Relaxed surfaces of ZnMn2S4 (Fd-3m)

Miller indices refer to the conventional cell with roughly a = 10.1 Å. A slab's termination, or an adsorbate's site, needn't be the most stable one. Unless it was free, the lattice is the bulk crystal's, which may come from another functional.

A (100) slab (16 Mn, 32 S and 8 Zn atoms, net moment 64 μB), relaxed in r2SCAN with the first 26 atoms held:
56
Lattice="7.1515 0 0 0 14.3031 0 0 0 24.3938" pbc="T T F"
S 3.576 0.113 10.853
Mn 1.788 1.788 10.933
Mn 5.364 1.788 10.933
S 3.576 3.462 10.853
S 3.576 7.265 10.853
Mn 1.788 8.939 10.933
Mn 5.364 8.939 10.933
S 3.576 10.614 10.853
S 0 0.113 11.013
S 0 3.462 11.013
S 0 7.265 11.013
S 0 10.614 11.013
Zn 3.576 5.364 12.197
Zn 3.576 12.515 12.197
S 1.675 1.788 13.381
S 5.477 1.788 13.381
S 1.675 8.939 13.381
S 5.477 8.939 13.381
Mn 0 0 13.461
Mn 0 3.576 13.461
S 1.675 5.364 13.541
S 5.477 5.364 13.541
Mn 0 7.152 13.461
Mn 0 10.727 13.461
S 1.675 12.515 13.541
S 5.477 12.515 13.541
S 2.106 1.788 8.101
S 5.046 1.788 8.101
S 1.958 5.446 8.154
S 5.193 5.446 8.154
S 1.958 12.433 8.154
S 5.193 12.433 8.154
Mn 3.576 3.756 8.449
Mn 3.576 14.122 8.449
Mn 3.576 7.165 8.494
S 1.984 8.939 8.509
S 5.168 8.939 8.509
Mn 3.576 10.714 8.494
Zn 0 1.788 8.602
Zn 0 5.388 9.51
Zn 0 12.491 9.51
Zn 3.576 1.788 14.858
Zn 3.576 8.939 14.903
Zn 0 1.788 15.748
Mn 1.861 5.409 15.921
Mn 5.29 5.409 15.921
S 0 6.975 15.851
S 0 10.904 15.851
Mn 1.861 12.47 15.921
Mn 5.29 12.47 15.921
S 3.576 3.789 16.207
S 3.576 14.09 16.207
S 3.576 7.005 16.272
S 3.576 10.874 16.272
S 0 3.903 16.377
S 0 13.976 16.377

A (100) slab (16 Mn, 32 S and 8 Zn atoms, net moment 64 μB), relaxed in r2SCAN with the first 29 atoms held:
56
Lattice="7.1515 0 0 0 14.3031 0 0 0 24.3938" pbc="T T F"
S 2.106 1.788 6.851
S 5.046 1.788 6.851
S 1.958 5.446 6.904
S 5.193 5.446 6.904
S 1.958 12.433 6.904
S 5.193 12.433 6.904
Mn 3.576 3.756 7.199
Mn 3.576 7.165 7.244
Mn 3.576 10.714 7.244
Mn 3.576 14.122 7.199
S 1.984 8.939 7.259
S 5.168 8.939 7.259
Zn 0 1.788 7.352
Zn 0 5.388 8.26
Zn 0 12.491 8.26
S 3.576 0.113 9.603
S 3.576 3.462 9.603
S 3.576 7.265 9.603
S 3.576 10.614 9.603
Mn 1.788 1.788 9.683
Mn 5.364 1.788 9.683
Mn 1.788 8.939 9.683
Mn 5.364 8.939 9.683
S 0 0.113 9.763
S 0 3.462 9.763
S 0 7.265 9.763
S 0 10.614 9.763
Zn 3.576 5.364 10.947
Zn 3.576 12.515 10.947
S 1.661 8.939 12.132
S 5.49 8.939 12.132
Mn 0 3.633 12.224
S 1.656 5.374 12.225
S 5.495 5.374 12.225
Mn 0 7.127 12.234
Mn 0 10.752 12.234
S 1.656 12.505 12.225
S 5.495 12.505 12.225
Mn 0 14.246 12.224
S 1.626 1.788 12.527
S 5.525 1.788 12.527
Zn 3.576 8.939 13.621
Zn 3.576 1.788 13.874
Zn 0 1.788 14.424
S 0 6.983 14.589
S 0 10.896 14.589
Mn 1.838 5.407 14.67
Mn 5.314 5.407 14.67
Mn 1.838 12.472 14.67
Mn 5.314 12.472 14.67
S 3.576 6.996 14.963
S 3.576 10.883 14.963
S 3.576 3.847 15.076
S 3.576 14.032 15.076
S 0 3.935 15.203
S 0 13.943 15.203

A (100) slab with H added as an adsorbate (1 H, 16 Mn, 32 S and 8 Zn atoms, net moment 65 μB), relaxed in r2SCAN with the first 29 atoms held:
57
Lattice="7.1515 0 0 0 14.3031 0 0 0 24.3938" pbc="T T F"
S 0 3.903 6.767
S 0 13.976 6.767
S 3.576 3.789 6.936
S 3.576 7.005 6.872
S 3.576 10.874 6.872
S 3.576 14.09 6.936
Mn 1.861 5.409 7.223
Mn 5.29 5.409 7.223
Mn 1.861 12.47 7.223
Mn 5.29 12.47 7.223
S 0 6.975 7.293
S 0 10.904 7.293
Zn 0 1.788 7.395
Zn 3.576 8.939 8.241
Zn 3.576 1.788 8.285
S 1.675 5.364 9.603
S 5.477 5.364 9.603
S 1.675 12.515 9.603
S 5.477 12.515 9.603
Mn 0 0 9.683
Mn 0 3.576 9.683
Mn 0 7.152 9.683
Mn 0 10.727 9.683
S 1.675 1.788 9.763
S 5.477 1.788 9.763
S 1.675 8.939 9.763
S 5.477 8.939 9.763
Zn 3.576 5.364 10.947
Zn 3.576 12.515 10.947
S 0.018 7.263 12.119
S 3.559 10.575 12.135
S 7.138 10.618 12.137
S 3.589 7.299 12.158
Mn 1.79 8.947 12.211
Mn 5.354 8.953 12.222
S 3.563 0.086 12.328
Mn 1.87 1.777 12.253
Mn 5.269 1.776 12.277
S 3.577 3.494 12.35
S 7.144 0.138 12.454
S 0.021 3.38 12.494
Zn 0.239 5.436 13.606
Zn 7.127 12.433 13.725
Zn 7.134 1.64 14.415
Mn 3.52 7.262 14.574
S 1.936 8.985 14.601
S 5.133 8.979 14.615
Mn 3.548 10.751 14.571
Mn 3.48 3.598 14.799
Mn 3.548 14.146 14.793
S 5.267 5.484 14.879
S 1.954 12.415 15.036
S 5.147 12.418 15.032
S 2 5.51 15.074
S 5.039 1.713 15.193
S 2.033 1.674 15.28
H 5.724 5.648 16.133

A (100) slab with H added as an adsorbate (1 H, 16 Mn, 32 S and 8 Zn atoms, net moment 65 μB), relaxed in r2SCAN with the first 29 atoms held:
57
Lattice="7.1515 0 0 0 14.3031 0 0 0 24.3938" pbc="T T F"
S 2.106 1.788 6.851
S 5.046 1.788 6.851
S 1.958 5.446 6.904
S 5.193 5.446 6.904
S 1.958 12.433 6.904
S 5.193 12.433 6.904
Mn 3.576 3.756 7.199
Mn 3.576 7.165 7.244
Mn 3.576 10.714 7.244
Mn 3.576 14.122 7.199
S 1.984 8.939 7.259
S 5.168 8.939 7.259
Zn 0 1.788 7.352
Zn 0 5.388 8.26
Zn 0 12.491 8.26
S 3.576 0.113 9.603
S 3.576 3.462 9.603
S 3.576 7.265 9.603
S 3.576 10.614 9.603
Mn 1.788 1.788 9.683
Mn 5.364 1.788 9.683
Mn 1.788 8.939 9.683
Mn 5.364 8.939 9.683
S 0 0.113 9.763
S 0 3.462 9.763
S 0 7.265 9.763
S 0 10.614 9.763
Zn 3.576 5.364 10.947
Zn 3.576 12.515 10.947
S 1.67 8.924 12.124
S 5.482 8.924 12.124
Mn 0 3.656 12.223
S 1.666 5.38 12.243
S 5.486 5.38 12.243
Mn 0 7.127 12.236
Mn 0 10.74 12.241
Mn 0 14.228 12.219
S 1.679 12.506 12.256
S 5.473 12.506 12.256
S 1.624 1.819 12.525
S 5.528 1.819 12.525
Zn 3.576 8.913 13.617
Zn 3.576 2.085 13.766
Zn 0 1.773 14.415
S 0 7.011 14.601
S 0 10.761 14.632
Mn 1.827 5.436 14.699
Mn 5.325 5.436 14.699
Mn 1.768 12.367 14.684
Mn 5.383 12.367 14.684
S 3.576 14.125 14.943
S 3.576 7.016 14.996
S 3.576 10.838 14.973
S 0 3.926 15.213
S 3.576 3.891 15.178
S 0 13.93 15.252
H 3.576 0.116 16.257

A (100) slab with Cl added as an adsorbate (1 Cl, 16 Mn, 32 S and 8 Zn atoms, net moment 63 μB), relaxed in r2SCAN with the first 29 atoms held:
57
Lattice="7.1515 0 0 0 14.3031 0 0 0 24.3938" pbc="T T F"
S 0 3.903 6.767
S 0 13.976 6.767
S 3.576 3.789 6.936
S 3.576 7.005 6.872
S 3.576 10.874 6.872
S 3.576 14.09 6.936
Mn 1.861 5.409 7.223
Mn 5.29 5.409 7.223
Mn 1.861 12.47 7.223
Mn 5.29 12.47 7.223
S 0 6.975 7.293
S 0 10.904 7.293
Zn 0 1.788 7.395
Zn 3.576 8.939 8.241
Zn 3.576 1.788 8.285
S 1.675 5.364 9.603
S 5.477 5.364 9.603
S 1.675 12.515 9.603
S 5.477 12.515 9.603
Mn 0 0 9.683
Mn 0 3.576 9.683
Mn 0 7.152 9.683
Mn 0 10.727 9.683
S 1.675 1.788 9.763
S 5.477 1.788 9.763
S 1.675 8.939 9.763
S 5.477 8.939 9.763
Zn 3.576 5.364 10.947
Zn 3.576 12.515 10.947
S 0 7.261 12.114
S 3.576 7.329 12.099
S 0 10.609 12.103
Mn 1.798 8.944 12.175
Mn 5.353 8.944 12.175
S 3.576 0.127 12.277
Mn 1.87 1.806 12.254
Mn 5.282 1.806 12.254
S 3.576 3.49 12.31
S 3.576 10.612 12.311
S 0 0.193 12.439
S 0 3.423 12.461
Zn 0 12.462 13.647
Zn 0 5.438 13.723
Zn 0 1.799 14.403
Mn 3.576 7.151 14.545
S 1.958 8.913 14.491
S 5.194 8.913 14.491
Mn 3.576 10.678 14.719
Mn 3.576 14.183 14.72
Mn 3.576 3.698 14.765
S 1.986 12.452 14.911
S 5.166 12.452 14.911
S 1.993 5.462 14.999
S 5.159 5.462 14.999
S 2.099 1.787 15.17
S 5.052 1.787 15.17
Cl 3.576 10.284 16.889

A (100) slab with Cl added as an adsorbate (1 Cl, 16 Mn, 32 S and 8 Zn atoms, net moment 63 μB), relaxed in r2SCAN with the first 29 atoms held:
57
Lattice="7.1515 0 0 0 14.3031 0 0 0 24.3938" pbc="T T F"
S 2.106 1.788 6.851
S 5.046 1.788 6.851
S 1.958 5.446 6.904
S 5.193 5.446 6.904
S 1.958 12.433 6.904
S 5.193 12.433 6.904
Mn 3.576 3.756 7.199
Mn 3.576 7.165 7.244
Mn 3.576 10.714 7.244
Mn 3.576 14.122 7.199
S 1.984 8.939 7.259
S 5.168 8.939 7.259
Zn 0 1.788 7.352
Zn 0 5.388 8.26
Zn 0 12.491 8.26
S 3.576 0.113 9.603
S 3.576 3.462 9.603
S 3.576 7.265 9.603
S 3.576 10.614 9.603
Mn 1.788 1.788 9.683
Mn 5.364 1.788 9.683
Mn 1.788 8.939 9.683
Mn 5.364 8.939 9.683
S 0 0.113 9.763
S 0 3.462 9.763
S 0 7.265 9.763
S 0 10.614 9.763
Zn 3.576 5.364 10.947
Zn 3.576 12.515 10.947
S 1.664 8.932 12.109
S 5.502 8.936 12.102
S 5.536 12.499 12.13
Mn 7.151 3.661 12.17
S 1.654 5.379 12.227
S 5.499 5.382 12.227
Mn 0.002 7.131 12.217
Mn 0.023 10.759 12.2
Mn 0.034 14.256 12.294
S 1.729 12.489 12.388
S 1.633 1.862 12.485
S 5.518 1.86 12.465
Zn 3.59 8.913 13.547
Zn 3.581 1.849 13.824
Zn 7.123 1.926 14.38
S 7.115 10.89 14.519
Mn 5.298 12.485 14.547
S 0 7.015 14.566
Mn 1.837 5.436 14.676
Mn 5.317 5.437 14.676
S 3.646 10.869 14.839
Mn 1.846 12.434 14.816
S 3.578 7.024 14.945
S 7.106 14.016 14.895
S 3.611 14.059 14.953
S 3.579 3.874 15.073
S 7.149 3.992 15.281
Cl 1.648 12.214 16.999

A (100) slab (16 Mn, 32 S and 8 Zn atoms, net moment 64 μB), relaxed in r2SCAN with the first 29 atoms held:
56
Lattice="7.1515 0 0 0 14.3031 0 0 0 24.3938" pbc="T T F"
S 0 3.903 6.767
S 0 13.976 6.767
S 3.576 3.789 6.936
S 3.576 7.005 6.872
S 3.576 10.874 6.872
S 3.576 14.09 6.936
Mn 1.861 5.409 7.223
Mn 5.29 5.409 7.223
Mn 1.861 12.47 7.223
Mn 5.29 12.47 7.223
S 0 6.975 7.293
S 0 10.904 7.293
Zn 0 1.788 7.395
Zn 3.576 8.939 8.241
Zn 3.576 1.788 8.285
S 1.675 5.364 9.603
S 5.477 5.364 9.603
S 1.675 12.515 9.603
S 5.477 12.515 9.603
Mn 0 0 9.683
Mn 0 3.576 9.683
Mn 0 7.152 9.683
Mn 0 10.727 9.683
S 1.675 1.788 9.763
S 5.477 1.788 9.763
S 1.675 8.939 9.763
S 5.477 8.939 9.763
Zn 3.576 5.364 10.947
Zn 3.576 12.515 10.947
S 0 7.261 12.127
S 3.576 7.32 12.114
S 0 10.618 12.126
S 3.576 10.559 12.114
Mn 1.787 8.939 12.198
Mn 5.364 8.939 12.198
S 3.576 0.097 12.31
Mn 1.872 1.788 12.26
Mn 5.28 1.788 12.26
S 3.576 3.478 12.309
S 0 0.166 12.469
S 0 3.408 12.469
Zn 0 5.431 13.726
Zn 0 12.448 13.727
Zn 0 1.785 14.396
Mn 3.576 7.156 14.546
S 1.982 8.94 14.55
S 5.17 8.94 14.55
Mn 3.576 10.725 14.547
Mn 3.576 3.697 14.764
Mn 3.576 14.182 14.765
S 1.994 5.459 15.002
S 5.158 5.459 15.002
S 1.993 12.421 15.005
S 5.158 12.421 15.005
S 2.096 1.789 15.186
S 5.055 1.789 15.186
